Relaxed structures: amorphous Hf36Zr26Nb20Al18 oxide

A learned potential made each cell by melting and quenching, and DFT then relaxed it at 0 K.

A cell of the glass, with its volume free (Al6Hf12Nb6O66Zr9), relaxed in r2SCAN+rVV10:
99
Lattice="10.5341 0 0 0 10.5341 0 0 0 10.5341" pbc="T T T"
O 5.433 10.461 0.186
O 2.232 1.856 0.267
O 5.843 7.452 0.347
Nb 1.147 0.264 0.679
Zr 8.94 8.113 0.655
O 2.655 9.267 0.689
O 3.509 4.29 0.781
O 8.405 5.161 0.75
Hf 1.542 7.411 0.816
O 7.705 9.737 0.836
Al 1.946 3.501 0.852
O 7.752 1.974 0.957
Al 6.064 9.076 1.055
O 0.265 4.012 1.168
O 0.185 9.018 1.151
Zr 4.567 5.888 1.383
O 10.507 1.26 1.621
O 4.794 2.027 1.64
O 6.301 4.307 1.762
Al 8.986 1.865 2.126
O 3.265 7.273 2.209
O 8.109 7.356 2.224
O 0.767 6.487 2.464
O 2.304 0.466 2.563
O 5.327 9.1 2.627
O 1.916 3.185 2.753
Nb 7.669 5.556 2.755
Hf 3.228 9.246 2.783
O 8.901 3.483 2.873
O 5.866 6.436 2.881
Hf 0.243 4.501 3.123
Hf 5.402 3.029 3.182
O 8.878 1.021 3.647
O 4.156 4.465 3.664
O 9.334 5.755 3.787
O 4.012 1.757 4.15
Nb 2.097 1.931 4.135
O 1.765 8.645 4.112
Hf 5.563 7.864 4.321
O 7.095 4.369 4.375
O 6.513 1.85 4.526
Zr 0.265 7.262 4.497
O 9.445 8.926 4.565
O 0.139 3.095 4.702
O 4.071 9.488 4.663
O 0.962 0.517 4.761
Zr 8.441 2.744 4.837
O 7.286 6.896 4.771
Al 9.749 0.111 4.85
O 1.247 5.452 4.888
O 4.125 6.897 5.144
Hf 5.251 0.497 5.36
O 6.686 9.34 5.497
Zr 3.763 5.045 5.586
Al 8.241 8.156 5.681
O 2.405 3.012 5.827
Nb 2.172 9.488 5.975
O 3.387 0.67 6.244
O 9.081 1.138 6.204
O 9.329 6.78 6.193
Hf 7.403 5.418 6.32
O 8.906 3.999 6.381
O 0.924 8.029 6.398
Hf 0.64 4.264 6.484
O 5.499 4.713 6.472
O 6.883 7.361 7.146
O 3.392 8.726 7.106
O 8.865 9.109 7.148
O 1.139 0.03 7.207
O 5.979 0.564 7.198
O 2.494 5.074 7.272
Hf 2.461 1.617 7.69
Nb 7.008 9.61 7.689
O 0.659 2.653 7.773
O 10.482 5.544 8.015
Hf 10.215 7.553 8.03
Zr 9.632 1.386 8.195
O 4.518 6.718 8.332
O 7.44 5.239 8.513
O 3.68 2.898 8.736
O 5.728 8.861 8.783
O 7.933 0.304 8.93
O 3.277 0.221 9.039
Nb 6.288 6.782 8.983
O 1.423 8.205 9.032
Hf 3.428 4.943 9.07
Zr 3.399 8.608 9.066
O 8.955 3.063 9.301
O 8.264 7.798 9.29
O 0.18 0.42 9.615
O 6.123 2.171 9.648
O 1.587 4.392 9.77
Zr 10.109 4.727 9.887
O 5.451 5.116 9.97
Hf 4.289 1.585 10.315
Zr 7.1 3.805 10.29
O 3.134 6.673 10.31
O 10.377 6.757 10.325
Al 7.067 0.729 10.455

A cell of the glass, with its volume free (Al5Hf12Nb7O65Zr8), relaxed in r2SCAN+rVV10:
97
Lattice="10.803 0 0 0 10.803 0 0 0 10.803" pbc="T T T"
O 8.404 6.075 0.017
Hf 7.394 7.899 0.057
O 5.087 0.611 0.244
O 2.972 5.476 0.226
O 1.619 2.805 0.285
Zr 3.384 3.616 0.647
O 9.502 8.096 0.578
O 5.444 8.632 0.566
O 7.675 9.811 0.905
O 0.726 0.162 0.961
Zr 7.231 4.78 0.969
Zr 4.527 6.819 1.069
Hf 9.699 9.989 1.1
Hf 7.028 0.949 1.329
O 9.079 1.204 1.288
Hf 10.09 6.271 1.276
O 5.159 4.824 1.431
O 3.217 10.059 1.536
O 9.25 4.478 1.841
O 6.667 6.864 1.83
O 6.458 2.807 1.898
O 0.992 6.121 2.268
O 3.401 3.799 2.738
O 0.021 9.287 2.738
O 3.485 6.893 2.845
Hf 1.737 10.524 2.757
O 6.276 0.144 3.047
O 9.212 6.781 3.144
O 7.208 4.819 3.212
O 1.656 1.518 3.425
Nb 5.394 3.976 3.367
Zr 2.189 5.309 3.56
Hf 6.973 6.904 3.831
Hf 9.186 4.694 3.896
O 0.366 4.182 4.009
O 7.954 8.875 3.99
O 5.516 8.358 4.125
O 2.404 9.387 4.247
O 5.2 5.578 4.311
Nb 9.801 8.827 4.33
Al 1.251 2.719 4.589
O 5.374 2.661 4.646
O 8.807 2.898 4.623
Hf 3.609 7.961 4.656
Nb 6.333 10.194 4.734
O 9.91 10.511 5.029
O 2.49 3.796 5.258
O 2.445 6.41 5.306
O 8.075 6.066 5.359
O 7.47 0.608 5.466
O 4.82 0.067 5.693
O 10.093 7.686 5.723
Zr 9.219 1.538 5.925
O 0.474 1.9 5.944
O 6.969 8.818 6.429
Hf 4.884 2.248 6.548
O 4.197 8.393 6.583
Hf 2.591 5.073 6.873
Hf 8.428 7.354 6.923
O 3.024 1.486 6.976
O 1.721 9.809 7.073
O 4.333 4.102 7.154
Al 1.432 2.008 7.412
O 9.343 3.292 7.373
Hf 3.719 10.279 7.448
O 6.564 3.146 7.541
O 6.362 6.554 7.589
Al 5.723 8.218 7.583
O 9.824 9.307 7.701
O 8.428 0.922 7.89
O 1.383 3.703 7.854
O 1.152 6.175 7.93
O 5.165 0.947 8.117
O 9.135 6.017 8.13
Nb 0.654 9.844 8.543
Zr 10.493 4.754 8.61
Zr 5.591 5.022 8.629
O 3.564 6.015 8.553
O 0.664 1.113 8.73
Nb 8.048 2.726 8.681
Al 8.564 10.127 8.666
O 4.929 9.237 8.803
O 7.61 8.66 8.973
O 2.764 10.414 9.382
O 0.991 8.305 9.52
Nb 2.037 6.645 9.648
Al 5.431 1.644 9.671
O 7.116 4.079 9.775
O 4.579 3.173 9.888
O 9.64 3.227 9.875
O 9.788 10.523 9.924
O 7.18 1.516 10.048
O 0.46 5.688 10.342
O 5.848 6.301 10.257
Zr 0.012 1.732 10.704
O 3.158 7.9 10.659
Nb 4.027 9.768 10.69

A cell of the glass, with its volume free (Al7Hf12Nb7O68Zr8), relaxed in r2SCAN+rVV10:
102
Lattice="10.6686 0 0 0 10.6686 0 0 0 10.6686" pbc="T T T"
Al 0.9 4.658 0.074
O 7.674 3.429 0.299
O 5.565 9.269 0.312
Al 6.637 10.63 0.284
O 10.48 1.063 0.497
O 8.307 10.138 0.498
O 2.537 4.982 0.729
O 2.126 7.781 0.719
O 4.88 3.24 1.043
O 10.072 4.901 1.008
O 7.354 7.509 1.165
O 10.562 8.77 1.199
O 2.28 2.133 1.282
Nb 4.163 1.354 1.35
O 3.378 10.093 1.561
O 6.121 1.024 1.66
O 4.869 5.915 1.892
Hf 6.714 3.038 2.017
Zr 8.835 8.664 2.232
Zr 1.806 9.012 2.326
Nb 10.024 1.316 2.354
O 7.514 4.942 2.388
Nb 2.699 5.66 2.528
O 8.625 2.611 2.717
O 0.979 0.429 2.923
O 0.91 5.854 2.936
Hf 6.512 6.62 2.855
O 0.352 2.929 2.957
Zr 9.603 4.701 3.08
O 9.08 6.805 3.137
O 3.72 1.453 3.188
Al 2.131 2.474 3.167
O 3.074 7.456 3.217
O 9.033 10.565 3.237
O 2.95 4.097 3.392
O 7.151 8.629 3.52
O 5.773 3.044 3.795
O 0.306 8.713 3.771
O 2.729 9.657 4.247
O 5.766 10.623 4.519
O 5.428 6.705 4.612
O 2.124 1.97 4.884
Hf 0.905 10.363 4.947
O 10.092 5.142 4.996
Zr 3.913 0.601 5.133
O 7.695 4.361 5.146
Zr 10.521 7.177 5.074
Nb 7.359 9.858 5.053
Hf 3.652 7.84 5.155
O 7.631 1.341 5.349
Nb 6.472 2.947 5.468
O 10.481 1.189 5.637
O 8.857 8.125 5.556
O 1.988 6.898 5.8
O 4.212 9.47 6.147
Al 5.89 6.189 6.283
O 6.54 8.789 6.339
O 4.803 2.102 6.364
O 5.339 4.499 6.404
O 0.58 9.037 6.406
O 2.259 0.342 6.504
Hf 1.339 2.328 6.731
O 2.317 4.194 6.704
Hf 8.936 4.806 6.816
O 8.466 10.158 6.881
Zr 9.001 1.42 6.971
O 10.244 3.249 7.044
O 7.479 6.319 7.031
O 4.558 7.118 6.997
O 7.569 2.959 7.242
O 10.273 6.432 7.153
Nb 4.013 3.638 7.641
Zr 8.41 8.167 7.631
Al 5.132 8.752 7.574
Zr 1.685 6.021 7.698
Hf 1.648 9.79 7.977
O 2.846 2.258 8.269
O 0.682 0.987 8.372
O 3.803 9.511 8.538
O 1.799 7.855 8.594
O 6.602 8.389 8.731
O 3.33 5.124 8.78
O 8.64 4.507 8.859
O 8.787 1.364 9.007
O 10.098 9.372 8.963
O 5.285 3.649 9.082
Hf 7.175 2.692 9.224
O 0.701 5.886 9.547
O 6.302 1.025 9.647
O 9.056 7.19 9.69
O 0.976 3.184 9.87
Al 9.508 0.084 9.976
Nb 1.764 1.524 10.041
Hf 0.338 7.861 10.091
O 1.688 10.073 10.085
O 3.637 1.028 10.228
O 6.458 5.821 10.191
O 4.45 7.178 10.184
Al 6.216 7.667 10.347
Hf 3.581 8.991 10.449
Hf 4.551 5.141 10.515
Hf 8.411 5.45 10.516

A cell of the glass, with its volume free (Al6Hf12Nb6O66Zr9), relaxed in r2SCAN+rVV10:
99
Lattice="10.5859 0 0 0 10.5859 0 0 0 10.5859" pbc="T T T"
O 1.244 5.83 0.005
O 3.706 0.25 0.243
Hf 9.715 1.805 0.236
O 6.479 5.319 0.241
O 8.153 8.498 0.305
O 9.04 5.823 0.548
Hf 1.461 3.915 0.646
O 2.831 7.919 0.786
Nb 6.32 7.984 0.782
O 7.977 3.195 0.946
O 5.972 9.797 1.135
O 5.229 2.853 1.285
O 3.782 5.2 1.296
O 2.772 2.565 1.524
Hf 9.577 7.52 1.533
O 8.496 0.875 1.737
Zr 6.41 1.198 1.678
Hf 3.834 9.63 1.749
O 0.122 2.139 2.03
Nb 7.956 4.924 2.028
O 7.45 7.047 2.137
O 4.959 7.701 2.116
O 1.862 10.318 2.217
Al 1.691 1.467 2.37
Al 4.763 4.166 2.405
Hf 2.648 6.536 2.412
O 0.83 7.546 2.438
O 1.334 4.893 2.664
O 4.575 0.63 2.781
O 6.373 4.73 2.838
O 9.318 8.892 3.084
O 8.971 3.733 3.237
O 9.233 6.125 3.212
O 3.095 8.372 3.525
O 6.962 1.734 3.625
Zr 9.074 1.752 3.625
Hf 0.747 9.246 3.579
Al 3.891 1.73 3.95
O 3.952 5.864 3.868
O 4.563 3.355 4.01
Hf 7.764 7.821 4.049
O 2.175 1.677 4.072
O 6.134 8.982 4.162
Zr 10.52 4.83 4.302
O 10.5 0.418 4.385
Nb 4.698 7.791 4.574
O 6.41 6.537 4.816
O 0.095 2.952 5.075
Al 4.524 4.85 5.316
O 1.111 8.556 5.304
O 4.641 1.105 5.37
Al 1.024 1.382 5.494
Hf 6.325 2.327 5.521
O 1.007 5.878 5.719
O 8.826 7.452 5.657
O 8.281 2.033 5.769
O 8.999 4.815 5.906
O 6.127 4.237 5.998
O 4.199 8.95 6.057
O 4.242 6.555 6.184
O 3.265 4.052 6.29
O 2.235 0.326 6.442
Hf 10.567 7.672 6.582
Zr 7.455 5.96 6.774
Nb 4.072 0.263 7.049
O 6.607 7.952 6.967
Hf 9.436 3.136 7.074
O 0.237 1.621 7.162
O 5.929 1.359 7.326
Zr 2.113 5.151 7.343
O 10.468 9.39 7.608
Nb 5.003 7.753 7.711
O 0.397 4.271 7.922
O 5.826 5.908 8.146
O 0.895 6.786 8.189
O 8.94 7.04 8.189
O 8.298 4.559 8.35
O 4.753 9.61 8.314
O 3.263 1.33 8.442
O 7.496 9.901 8.516
Hf 1.169 0.51 8.558
Al 6.999 0.912 8.635
O 3.268 6.557 8.692
O 8.396 2.093 8.802
O 2.121 9.304 8.995
Zr 9.073 9.02 9.06
O 5.189 3.562 9.195
Zr 10.033 5.604 9.324
O 2.865 3.975 9.721
O 10.065 0.102 9.807
Zr 7.083 3.618 9.762
Nb 1.871 7.69 9.767
Zr 4.582 5.372 9.86
O 5.278 7.587 9.877
O 6.264 1.486 10.128
O 1.21 1.835 10.146
Hf 3.895 2.129 10.267
O 0.015 7.983 10.345
O 10.22 3.75 10.377

A cell of the glass, with its volume free (Al5Hf12Nb7O67Zr9), relaxed in r2SCAN+rVV10:
100
Lattice="10.7382 0 0 0 10.7382 0 0 0 10.7382" pbc="T T T"
Zr 7.053 6.955 0.168
O 8.708 8.182 0.233
O 8.716 5.571 0.308
O 0.581 6.583 0.262
Nb 8.045 0.262 0.409
O 10.294 3.691 0.491
O 8.615 1.9 0.733
Hf 4.047 8.725 0.675
O 4.072 5.723 0.794
Hf 1.044 2.312 1.012
Hf 4.203 1.165 1.173
O 6.207 0.629 1.287
Nb 2.217 5.879 1.295
O 2.048 4.08 1.351
O 6.486 5.297 1.404
O 5.645 7.839 1.426
O 4.656 3.184 1.529
Hf 8.344 3.819 1.46
Zr 9.879 7.095 1.807
O 2.842 7.721 2.12
O 3.863 10.111 2.144
O 8.284 10.374 2.143
O 0.121 8.608 2.338
O 2.593 1.669 2.475
O 8.005 7.234 2.527
O 10.633 1.939 2.587
O 0.874 5.97 2.727
Hf 5.197 6.263 2.735
O 9.196 4.863 3.055
Hf 6.882 0.666 3.208
O 3.565 5.251 3.249
Al 1.627 8.583 3.195
O 7.438 2.572 3.309
O 4.873 1.305 3.475
Hf 3.539 3.27 3.522
O 1.745 10.278 3.655
Al 3.465 0.126 3.775
O 6.378 5.08 3.964
Zr 0.699 1.295 4.214
O 1.666 3.46 4.159
O 5.832 7.56 4.163
Hf 0.15 4.854 4.267
Zr 7.974 6.43 4.336
O 9.983 6.752 4.75
O 1.737 7.8 4.756
O 9.875 0.318 4.94
O 7.077 10.216 4.869
Hf 6.659 3.463 5.099
O 4.177 9.848 5.119
O 2.677 1.118 5.291
O 4.603 3.305 5.323
O 10.276 3.111 5.393
O 8.233 4.692 5.81
Zr 5.801 8.672 5.794
O 0.899 5.478 6.113
O 7.699 7.344 6.095
O 7.76 2.018 6.176
Zr 0.565 7.678 6.212
Hf 8.517 10.728 6.292
O 1.443 9.607 6.723
Nb 2.996 10.557 6.669
Nb 9.285 3.115 6.963
O 6.154 4.129 7.044
O 5.509 6.988 6.986
O 9.645 9.172 7.092
Al 4.475 3.708 7.172
Hf 7.181 5.83 7.427
O 6.815 9.777 7.406
O 2.757 3.089 7.452
O 3.718 5.295 7.46
O 4.146 9.073 7.508
O 9.683 1.3 7.571
Nb 1.837 4.796 7.616
O 4.452 0.893 7.831
O 2.046 7.081 7.751
O 0.181 3.662 8.05
O 2.071 0.774 8.217
O 8.587 4.409 8.325
Zr 4.142 7.114 8.417
O 10.394 6.718 8.527
Zr 0.246 0.116 8.776
Nb 5.508 10.247 8.788
Al 3.255 1.96 8.863
O 7.721 7.083 8.893
Hf 9.212 8.389 8.963
O 4.579 3.242 9.11
O 1.646 5.162 9.446
Al 1.245 7.325 9.409
O 0.485 8.935 9.402
O 5.652 5.78 9.481
O 8.987 10.336 9.547
O 6.68 0.572 9.638
Zr 10.156 4.928 9.646
O 5.479 8.443 9.688
O 2.877 7.639 10.125
O 4.163 10.493 10.339
O 0.342 1.016 10.447
O 2.822 1.966 10.581
O 6.942 3.464 10.641
Nb 5.287 4.186 10.674

A cell of the glass, with its volume free (Al7Hf12Nb7O68Zr8), relaxed in r2SCAN+rVV10:
102
Lattice="10.7629 0 0 0 10.7629 0 0 0 10.7629" pbc="T T T"
Nb 3.166 2.689 0.021
O 10.061 8.097 0.101
O 1.686 1.59 0.195
O 10.365 3.966 0.21
O 1.089 5.979 0.275
Nb 4.352 7.113 0.285
Hf 10.568 1.972 0.624
O 5.156 8.929 0.742
Nb 0.932 7.903 0.895
Hf 4.813 0.166 1.005
O 7.344 4.337 1.163
O 6.29 6.87 1.233
O 9.565 0.347 1.298
O 2.507 3.862 1.323
O 7.977 9.071 1.446
O 4.256 2.08 1.557
Hf 0.61 4.802 1.933
O 3.41 6.953 1.861
O 3.07 10.321 1.868
O 0.658 9.385 2.073
O 10.706 2.763 2.453
O 9.713 5.5 2.742
O 0.982 6.92 2.669
Hf 6.233 8.56 2.685
O 5.817 10.697 2.723
Nb 6.719 5.132 2.757
O 4.888 4.914 3.043
Hf 9.317 9.886 3.05
Zr 3.512 3.289 3.263
Nb 2.043 10.408 3.383
O 1.963 1.62 3.522
O 2.012 4.825 3.604
O 7.08 6.87 3.634
Hf 2.909 6.938 3.868
O 4.619 8.226 3.857
O 8.8 0.921 4.02
O 7.588 4.055 3.95
Al 10.33 6.65 3.958
Al 5.139 0.794 4.106
O 5.034 2.468 4.111
O 7.513 9.389 4.11
O 0.218 10.564 4.106
O 9.667 8.234 4.194
Zr 10.747 1.775 4.499
O 2.155 8.707 4.524
O 3.62 10.757 4.5
O 10.564 3.765 5.044
Al 8.847 4.361 5.131
O 0.992 6.406 5.167
O 9.172 6.055 5.278
Al 1.357 4.624 5.368
O 2.983 3.692 5.468
Hf 7.874 7.683 5.486
O 5.803 0.149 5.565
Hf 7.761 0.403 5.741
Zr 4.281 9.293 5.771
O 3.59 6.862 5.94
O 1.258 1.278 6.195
O 5.927 8.27 6.294
O 6.824 6.027 6.427
O 9.516 1.365 6.462
O 8.199 3.781 6.643
O 8.203 9.498 6.552
Zr 1.189 7.852 6.661
O 2.717 9.071 7.108
O 10.699 9.346 7.145
O 1.479 4.51 7.164
Nb 3.237 3.591 7.348
Hf 5.157 6.733 7.342
O 3.846 1.884 7.457
O 8.941 7.341 7.523
O 7.156 1.335 7.618
Nb 0.426 0.545 7.684
O 4.703 4.72 7.815
Hf 8.141 5.534 7.913
O 4.846 10.111 7.931
Al 9.07 9.061 8.021
Hf 8.842 2.486 8.106
O 1.062 6.859 8.323
O 9.814 4.363 8.35
Hf 5.408 1.129 8.598
O 0.055 2.055 8.743
O 9.387 10.702 8.824
O 1.535 10.538 8.936
O 6.485 6.25 9.039
Zr 0.727 5.049 9.14
O 4.23 7.596 9.053
Zr 3.239 9.529 9.053
O 7.354 3.875 9.151
O 2.419 3.777 9.271
O 7.851 8.889 9.438
Al 5.672 4.525 9.457
O 4.914 2.886 9.715
O 3.839 0.577 10.007
O 8.83 5.812 10.097
O 8.727 2.14 10.323
O 6.394 0.53 10.414
Zr 8.275 10.669 10.541
Al 8.508 4.064 10.622
O 4.584 5.324 10.638
Zr 7.93 7.415 10.738
O 2.499 8.373 10.669
